Relaxed point defects in SrTi2O5 (Cmcm)

Each is one defect in a periodic cell, named by the atoms that it adds and removes. Nearby atoms may have rearranged, and its site needn't be the most stable one. Unless it was free, the lattice is the bulk crystal's, which may come from another functional.

One Sr vacancy (O50Sr9Ti20, charge -1, atomic moments summing to 0.9 μB), loosely relaxed in HSE06:
79
Lattice="0 0 -10.0269 0 10.0517 0 9.6823 5.0259 0" pbc="T T T"
O 1.937 3.279 -9.69
O 5.845 3.303 -9.699
O 3.879 8.281 -9.699
O 7.733 8.301 -9.662
O 9.677 13.255 -9.711
Ti 3.959 3.64 -9.442
Ti 9.649 8.598 -9.379
Ti 5.791 8.667 -9.443
Ti 7.826 13.762 -9.357
Ti 1.886 8.486 -9.32
O 1.862 10.367 -9.043
O 3.916 5.457 -8.924
O 7.807 5.452 -8.909
O 5.792 10.482 -8.93
O 9.671 10.453 -8.93
Sr 3.815 10.83 -7.589
O 3.893 3.22 -7.521
O 0.01 3.265 -7.519
Sr 1.947 5.583 -7.502
Sr 5.872 5.837 -7.518
O 1.976 8.108 -7.532
O 5.792 8.265 -7.516
Sr 7.735 10.756 -7.513
O 7.707 13.196 -7.516
O 7.788 5.446 -6.12
O 3.914 5.456 -6.117
O 1.903 10.453 -6.15
O 5.758 10.489 -6.122
O 9.673 10.459 -6.111
Ti 9.658 8.597 -5.656
Ti 7.82 13.762 -5.667
Ti 3.934 3.634 -5.591
Ti 1.882 8.679 -5.584
Ti 5.782 8.67 -5.6
O 1.938 3.273 -5.377
O 7.737 8.306 -5.358
O 5.83 3.295 -5.323
O 0.012 8.267 -5.329
O 3.855 8.317 -5.325
O 1.945 6.761 -4.68
O 5.815 6.786 -4.718
O 3.863 11.818 -4.72
O 7.74 11.764 -4.665
Ti 1.913 1.405 -4.564
O 0.009 1.792 -4.574
Ti 3.867 6.442 -4.441
Ti 7.765 6.408 -4.423
Ti 9.657 11.401 -4.428
Ti 5.839 11.463 -4.434
O 3.88 4.616 -3.916
O 7.798 4.606 -3.902
O 5.807 9.644 -3.912
O 9.675 9.612 -3.922
O 1.919 9.654 -3.908
O 2.009 1.885 -2.476
Sr 5.834 4.308 -2.516
Sr 1.932 4.363 -2.536
O 0.02 6.832 -2.508
O 7.673 6.834 -2.518
O 3.889 6.875 -2.507
Sr 0.022 9.278 -2.454
Sr 7.749 9.263 -2.517
Sr 3.867 9.361 -2.483
O 5.773 11.893 -2.51
O 3.884 4.613 -1.106
O 7.773 4.611 -1.098
O 5.818 9.639 -1.105
O 9.673 9.606 -1.103
O 1.954 9.726 -0.963
Ti 1.921 1.579 -0.679
Ti 3.898 6.431 -0.587
Ti 7.775 6.405 -0.578
Ti 9.632 11.387 -0.601
Ti 5.84 11.462 -0.595
O 9.668 6.852 -0.478
O 7.736 11.759 -0.371
O 1.947 6.757 -0.317
O 5.827 6.775 -0.309
O 3.891 11.84 -0.285

One Sr vacancy (O50Sr9Ti20, charge -2), relaxed in HSE06:
79
Lattice="0 0 -10.0269 0 10.0517 0 9.6823 5.0259 0" pbc="T T T"
O 1.938 3.266 -9.687
O 5.818 3.294 -9.718
O 0.002 8.27 -9.702
O 3.866 8.319 -9.713
O 7.746 8.295 -9.685
Ti 5.78 8.66 -9.452
Ti 0.002 3.558 -9.382
Ti 3.906 3.635 -9.449
Ti 1.871 8.727 -9.376
Ti 7.816 13.744 -9.374
O 7.782 5.446 -8.918
O 3.897 5.454 -8.926
O 9.681 10.445 -8.929
O 1.894 10.469 -8.918
O 5.784 10.483 -8.927
O 0.004 3.25 -7.522
O 3.889 3.226 -7.523
Sr 1.943 5.715 -7.522
Sr 5.859 5.825 -7.52
O 1.994 8.162 -7.516
O 5.802 8.258 -7.522
Sr 7.738 10.74 -7.522
Sr 3.821 10.847 -7.525
O 7.693 13.188 -7.526
O 7.785 5.445 -6.128
O 3.896 5.454 -6.118
O 9.681 10.445 -6.115
O 1.898 10.47 -6.126
O 5.782 10.484 -6.117
Ti 0.003 3.559 -5.661
Ti 1.872 8.715 -5.67
Ti 7.817 13.756 -5.67
Ti 3.907 3.635 -5.593
Ti 5.782 8.66 -5.592
O 1.939 3.268 -5.361
O 7.746 8.294 -5.356
O 5.819 3.293 -5.33
O 0 8.271 -5.34
O 3.867 8.319 -5.326
O 1.938 6.751 -4.681
O 5.808 6.782 -4.723
O 3.875 11.809 -4.717
O 7.747 11.772 -4.675
O 0.003 1.786 -4.554
Ti 1.916 1.381 -4.451
Ti 3.837 6.446 -4.434
Ti 7.762 6.414 -4.431
Ti 9.677 11.394 -4.424
Ti 5.844 11.471 -4.436
O 0.002 4.584 -3.917
O 3.863 4.618 -3.91
O 7.765 4.605 -3.912
O 1.922 9.633 -3.914
O 5.828 9.644 -3.912
O 2.018 1.808 -2.5
Sr 1.927 4.239 -2.509
Sr 5.819 4.326 -2.506
O 7.663 6.837 -2.517
O 3.892 6.879 -2.509
Sr 0.004 9.261 -2.51
Sr 7.758 9.267 -2.507
Sr 3.87 9.358 -2.51
O 5.79 11.902 -2.508
O 9.679 11.852 -2.509
O 0.002 4.584 -1.1
O 3.862 4.618 -1.106
O 7.768 4.608 -1.104
O 1.922 9.629 -1.104
O 5.827 9.644 -1.106
Ti 1.919 1.389 -0.586
Ti 0.001 6.368 -0.592
Ti 3.837 6.445 -0.584
Ti 7.765 6.408 -0.569
Ti 5.843 11.471 -0.583
O 9.681 6.812 -0.465
O 1.937 6.744 -0.341
O 5.809 6.783 -0.298
O 3.877 11.807 -0.298
O 7.747 11.778 -0.339
